Relaxed crystal structures

K2Pd3Se4 (Fddd), no spin, relaxed in r2SCAN+rVV10:
{"group": "Fddd", "origin": 2, "cell": {"a": 6.323, "b": 10.884, "c": 25.99}, "sites": [["K", "16g", 0.125, 0.125, 0.1986], ["Pd", "8b", 0.125, 0.125, 0.625], ["Pd", "16g", 0.125, 0.125, 0.3759], ["Se", "32h", 0.1188, 0.4577, 0.189]]}

RbAgCdSe2 (I-4m2), relaxed in r2SCAN+rVV10:
{"group": "I-4m2", "cell": {"a": 4.307, "c": 14.45}, "sites": [["Rb", "2a", 0, 0, 0], ["Ag", "2c", 0, 0.5, 0.25], ["Cd", "2d", 0, 0.5, 0.75], ["Se", "4e", 0, 0, 0.3666]]}

RbNaCdSe2 (I-4m2), relaxed in r2SCAN+rVV10:
{"group": "I-4m2", "cell": {"a": 4.468, "c": 14.293}, "sites": [["Rb", "2a", 0, 0, 0], ["Na", "2c", 0, 0.5, 0.25], ["Cd", "2d", 0, 0.5, 0.75], ["Se", "4e", 0, 0, 0.3619]]}

RbNaSe (P4/nmm), relaxed in r2SCAN+rVV10:
{"group": "P4/nmm", "origin": 2, "cell": {"a": 4.832, "c": 7.8}, "sites": [["Na", "2a", 0.75, 0.25, 0], ["Rb", "2c", 0.25, 0.25, 0.6509], ["Se", "2c", 0.25, 0.25, 0.2088]]}

Rb2Na3TlSe4 (P42/mcm), relaxed in r2SCAN+rVV10:
{"group": "P4_2/mcm", "cell": {"a": 6.509, "c": 14.445}, "sites": [["Rb", "4j", 0.2335, 0.2335, 0.5], ["Tl", "2b", 0, 0, 0.25], ["Na", "2d", 0.5, 0.5, 0.25], ["Na", "4e", 0, 0.5, 0.25], ["Se", "8o", 0.2345, 0.2345, 0.1374]]}

Rb2Na3TlSe4 (P42/nnm), no spin, relaxed in r2SCAN+rVV10:
{"group": "P4_2/nnm", "origin": 2, "cell": {"a": 6.497, "c": 14.312}, "sites": [["Rb", "4e", 0, 0, 0.5], ["Na", "2a", 0.25, 0.75, 0.25], ["Na", "4c", 0.25, 0.25, 0.25], ["Tl", "2b", 0.75, 0.25, 0.25], ["Se", "8m", 0.0163, 0.9837, 0.8645]]}

RbNaPbSe2 (I-4m2), relaxed in r2SCAN+rVV10:
{"group": "I-4m2", "cell": {"a": 4.733, "c": 14.817}, "sites": [["Rb", "2a", 0, 0, 0], ["Na", "2c", 0, 0.5, 0.25], ["Pb", "2d", 0, 0.5, 0.75], ["Se", "4e", 0, 0, 0.3683]]}

RbNaCdSe2 (Cccm), relaxed in r2SCAN+rVV10:
{"group": "Cccm", "cell": {"a": 6.442, "b": 14.264, "c": 6.389}, "sites": [["Rb", "4f", 0.25, 0.75, 0], ["Cd", "4a", 0, 0, 0.25], ["Na", "4b", 0, 0.5, 0.25], ["Se", "8l", 0.2283, 0.1118, 0]]}

RbNaCdSe2 (Pnma), relaxed in r2SCAN+rVV10:
{"group": "Pnma", "cell": {"a": 11.045, "b": 4.463, "c": 11.804}, "sites": [["Rb", "4c", 0.2478, 0.25, 0.3148], ["Cd", "4c", 0.0438, 0.25, 0.6153], ["Na", "4c", 0.096, 0.25, 0.0534], ["Se", "4c", 0.4926, 0.25, 0.6721], ["Se", "4c", 0.3507, 0.25, 0.0309]]}

RbNaCdSe2 (P3m1), relaxed in r2SCAN+rVV10:
{"group": "P3m1", "cell": {"a": 4.587, "c": 8.05}, "sites": [["Rb", "1a", 0, 0, 0], ["Cd", "1b", "1/3", "2/3", 0.5979], ["Na", "1c", "2/3", "1/3", 0.3536], ["Se", "1b", "1/3", "2/3", 0.2704], ["Se", "1c", "2/3", "1/3", 0.7146]]}
